Relaxed structures: Rb2NaAgTiSe4

Hydrostatic pressure was applied to Rb2NaAgTiSe4. The atoms and the lattice relaxed at each pressure.

Rb2NaAgTiSe4 (C222), relaxed in LDA (SIESTA):
{"group": "C222", "cell": {"a": 6.639, "b": 13.173, "c": 5.923}, "sites": [["Ag", "2c", 0, 0.5, 0.5], ["Na", "2a", 0, 0, 0], ["Rb", "4k", 0.25, 0.25, 0.2785], ["Se", "8l", 0.2069, 0.3875, 0.7799], ["Ti", "2b", 0, 0.5, 0]]}

Rb2NaAgTiSe4 (C222), at 2 GPa, relaxed in r2SCAN (our DFT code):
{"group": "C222", "cell": {"a": 6.575, "b": 13.275, "c": 5.972}, "sites": [["Ag", "2c", 0, 0.5, 0.5], ["Na", "2a", 0, 0, 0], ["Rb", "4k", 0.25, 0.25, 0.2791], ["Se", "8l", 0.2092, 0.3889, 0.7798], ["Ti", "2b", 0, 0.5, 0]]}

Rb2NaAgTiSe4 (C222), at 2 GPa, relaxed in PBEsol (our DFT code):
{"group": "C222", "cell": {"a": 6.543, "b": 13.028, "c": 5.887}, "sites": [["Ag", "2c", 0, 0.5, 0.5], ["Na", "2a", 0, 0, 0], ["Rb", "4k", 0.25, 0.25, 0.2782], ["Se", "8l", 0.2083, 0.3867, 0.777], ["Ti", "2b", 0, 0.5, 0]]}

Rb2NaAgTiSe4 (C222), at 2 GPa, relaxed in r2SCAN+D3(BJ)-ATM (our DFT code):
{"group": "C222", "cell": {"a": 6.507, "b": 13.185, "c": 5.943}, "sites": [["Ag", "2c", 0, 0.5, 0.5], ["Na", "2a", 0, 0, 0], ["Rb", "4k", 0.25, 0.25, 0.2794], ["Se", "8l", 0.2111, 0.3881, 0.779], ["Ti", "2b", 0, 0.5, 0]]}

Rb2NaAgTiSe4 (C222), at 2 GPa, relaxed in rMS-RPBEl (VASP):
{"group": "C222", "cell": {"a": 6.784, "b": 13.619, "c": 5.987}, "sites": [["Ag", "2c", 0, 0.5, 0.5], ["Na", "2a", 0, 0, 0], ["Rb", "4k", 0.25, 0.25, 0.2767], ["Se", "8l", 0.2049, 0.3918, 0.7788], ["Ti", "2b", 0, 0.5, 0]]}

Rb2NaAgTiSe4 (C222), at 2 GPa, relaxed in LDA (SIESTA):
{"group": "C222", "cell": {"a": 6.415, "b": 12.88, "c": 5.842}, "sites": [["Ag", "2c", 0, 0.5, 0.5], ["Na", "2a", 0, 0, 0], ["Rb", "4k", 0.25, 0.25, 0.2792], ["Se", "8l", 0.2127, 0.3846, 0.7776], ["Ti", "2b", 0, 0.5, 0]]}

Rb2NaAgTiSe4 (C222), at 4 GPa, relaxed in r2SCAN (our DFT code):
{"group": "C222", "cell": {"a": 6.392, "b": 12.999, "c": 5.894}, "sites": [["Ag", "2c", 0, 0.5, 0.5], ["Na", "2a", 0, 0, 0], ["Rb", "4k", 0.25, 0.25, 0.2794], ["Se", "8l", 0.214, 0.3865, 0.7776], ["Ti", "2b", 0, 0.5, 0]]}

Rb2NaAgTiSe4 (C222), at 4 GPa, relaxed in PBEsol (our DFT code):
{"group": "C222", "cell": {"a": 6.356, "b": 12.76, "c": 5.819}, "sites": [["Ag", "2c", 0, 0.5, 0.5], ["Na", "2a", 0, 0, 0], ["Rb", "4k", 0.25, 0.25, 0.2781], ["Se", "8l", 0.2132, 0.3842, 0.775], ["Ti", "2b", 0, 0.5, 0]]}

Rb2NaAgTiSe4 (C222), at 4 GPa, relaxed in r2SCAN+D3(BJ)-ATM (our DFT code):
{"group": "C222", "cell": {"a": 6.334, "b": 12.932, "c": 5.868}, "sites": [["Ag", "2c", 0, 0.5, 0.5], ["Na", "2a", 0, 0, 0], ["Rb", "4k", 0.25, 0.25, 0.2793], ["Se", "8l", 0.2156, 0.3858, 0.7769], ["Ti", "2b", 0, 0.5, 0]]}

Rb2NaAgTiSe4 (C222), at 4 GPa, relaxed in rMS-RPBEl (VASP):
{"group": "C222", "cell": {"a": 6.563, "b": 13.203, "c": 5.911}, "sites": [["Ag", "2c", 0, 0.5, 0.5], ["Na", "2a", 0, 0, 0], ["Rb", "4k", 0.25, 0.25, 0.2774], ["Se", "8l", 0.2101, 0.3884, 0.7764], ["Ti", "2b", 0, 0.5, 0]]}

Rb2NaAgTiSe4 (C222), at 4 GPa, relaxed in LDA (SIESTA):
{"group": "C222", "cell": {"a": 6.246, "b": 12.694, "c": 5.776}, "sites": [["Ag", "2c", 0, 0.5, 0.5], ["Na", "2a", 0, 0, 0], ["Rb", "4k", 0.25, 0.25, 0.2788], ["Se", "8l", 0.2174, 0.3828, 0.7758], ["Ti", "2b", 0, 0.5, 0]]}

Rb2NaAgTiSe4 (C222), at 8 GPa, relaxed in r2SCAN (our DFT code):
{"group": "C222", "cell": {"a": 6.133, "b": 12.65, "c": 5.773}, "sites": [["Ag", "2c", 0, 0.5, 0.5], ["Na", "2a", 0, 0, 0], ["Rb", "4k", 0.25, 0.25, 0.2785], ["Se", "8l", 0.2212, 0.3833, 0.7741], ["Ti", "2b", 0, 0.5, 0]]}

Rb2NaAgTiSe4 (C222), at 8 GPa, relaxed in PBEsol (our DFT code):
{"group": "C222", "cell": {"a": 6.091, "b": 12.429, "c": 5.708}, "sites": [["Ag", "2c", 0, 0.5, 0.5], ["Na", "2a", 0, 0, 0], ["Rb", "4k", 0.25, 0.25, 0.2769], ["Se", "8l", 0.2209, 0.3812, 0.7716], ["Ti", "2b", 0, 0.5, 0]]}

Rb2NaAgTiSe4 (C222), at 8 GPa, relaxed in r2SCAN+D3(BJ)-ATM (our DFT code):
{"group": "C222", "cell": {"a": 6.087, "b": 12.605, "c": 5.75}, "sites": [["Ag", "2c", 0, 0.5, 0.5], ["Na", "2a", 0, 0, 0], ["Rb", "4k", 0.25, 0.25, 0.2782], ["Se", "8l", 0.2226, 0.3828, 0.7734], ["Ti", "2b", 0, 0.5, 0]]}

Rb2NaAgTiSe4 (C222), at 8 GPa, relaxed in rMS-RPBEl (VASP):
{"group": "C222", "cell": {"a": 6.261, "b": 12.727, "c": 5.801}, "sites": [["Ag", "2c", 0, 0.5, 0.5], ["Na", "2a", 0, 0, 0], ["Rb", "4k", 0.25, 0.25, 0.2768], ["Se", "8l", 0.2177, 0.3843, 0.7728], ["Ti", "2b", 0, 0.5, 0]]}

Rb2NaAgTiSe4 (C222), at 8 GPa, relaxed in LDA (SIESTA):
{"group": "C222", "cell": {"a": 6.005, "b": 12.439, "c": 5.669}, "sites": [["Ag", "2c", 0, 0.5, 0.5], ["Na", "2a", 0, 0, 0], ["Rb", "4k", 0.25, 0.25, 0.2775], ["Se", "8l", 0.2247, 0.3803, 0.7726], ["Ti", "2b", 0, 0.5, 0]]}
